Relaxed structures from a DFT study of gaseous Zr(iPr)Cl3; name: trichloro(isopropyl)zirconium

They can include metastable forms and fragments. An ion may have rearranged or come apart. Learned potentials proposed many of the starting structures.

The neutral form of Zr(iPr)Cl3 (3 C, 3 Cl, 7 H and 1 Zr atoms, singlet), relaxed in ωB97X-D3(BJ):
14
pbc="F F F"
Zr -0.972 1.081 1.101
C 0.599 0.41 -1.405
C -0.237 -0.335 -0.357
C 0.547 -1.435 0.369
H 0.99 -0.287 -2.168
H 1.472 0.906 -0.948
H 0.014 1.18 -1.935
H -1.141 -0.767 -0.833
H -0.074 -1.978 1.101
H 0.937 -2.182 -0.346
H 1.418 -1.023 0.907
Cl -2.294 -0.177 2.554
Cl -2.21 2.636 -0.122
Cl 0.951 1.97 2.082

The cation of Zr(iPr)Cl3 (3 C, 3 Cl, 7 H and 1 Zr atoms, charge +1, doublet), relaxed in ωB97X-D3(BJ):
14
pbc="F F F"
Zr -0.422 1.086 1.124
C 0.346 0.398 -1.452
C -0.44 -0.57 -0.62
C 0.259 -1.475 0.35
H 1.007 -0.188 -2.124
H 1.078 1.022 -0.888
H -0.286 1.047 -2.072
H -1.442 -0.856 -0.966
H -0.43 -2.097 0.935
H 0.929 -2.144 -0.228
H 0.976 -0.968 1.038
Cl -1.655 0.174 2.806
Cl -1.563 2.84 0.227
Cl 1.643 1.729 1.87

The anion of Zr(iPr)Cl3 (3 C, 3 Cl, 7 H and 1 Zr atoms, charge -1, doublet), relaxed in ωB97X-D3(BJ):
14
pbc="F F F"
Zr 1.227 -0.527 1.395
C 0.314 0.375 -1.531
C -0.158 0.474 -0.077
C -1.594 -0.04 0.083
H 0.34 -0.677 -1.867
H 1.333 0.78 -1.66
H -0.35 0.924 -2.234
H -0.131 1.539 0.234
H -1.953 0.062 1.123
H -2.317 0.501 -0.565
H -1.664 -1.11 -0.184
Cl 3.633 -0.113 1.501
Cl 1.016 -2.747 0.402
Cl 0.304 0.559 3.38

The neutral form of Zr(iPr)Cl2 (3 C, 2 Cl, 7 H and 1 Zr atoms, doublet), relaxed in ωB97X-D3(BJ):
13
pbc="F F F"
Zr 1.051 -0.46 -1.165
C -1.29 0.549 -0.383
C 0.036 0.695 0.356
C 0.231 -0.434 1.363
H -1.522 1.425 -1.005
H -2.147 0.331 0.278
H -1.296 -0.333 -1.087
H 0.232 1.697 0.75
H 1.101 -0.271 2.014
H 0.409 -1.43 0.861
H -0.659 -0.639 1.983
Cl 0.702 0.223 -3.395
Cl 3.151 -1.353 -0.571

The cation of Zr(iPr)Cl2 (3 C, 2 Cl, 7 H and 1 Zr atoms, charge +1, singlet), relaxed in ωB97X-D3(BJ):
13
pbc="F F F"
Zr 1.151 0.378 0.832
C -0.535 1.033 -0.908
C -0.043 -0.368 -0.759
C -0.593 -1.326 0.244
H -1.513 1.254 -0.457
H -0.493 1.4 -1.941
H 0.167 1.808 -0.383
H 0.483 -0.802 -1.619
H -0.584 -2.369 -0.099
H 0.089 -1.415 1.193
H -1.57 -1.068 0.678
Cl 3.422 0.196 0.593
Cl 0.019 1.278 2.625

The anion of Zr(iPr)Cl2 (3 C, 2 Cl, 7 H and 1 Zr atoms, charge -1, singlet), relaxed in ωB97X-D3(BJ):
13
pbc="F F F"
Zr 2.016 0.473 0.343
C -1.025 1.063 -0.366
C -0.032 -0.103 -0.368
C -0.623 -1.364 0.268
H -1.983 0.811 -0.871
H -0.613 1.955 -0.871
H -1.277 1.369 0.665
H 0.235 -0.332 -1.427
H 0.09 -2.206 0.255
H -0.895 -1.193 1.325
H -1.547 -1.704 -0.25
Cl 3.425 -1.481 0.064
Cl 2.228 2.713 1.233
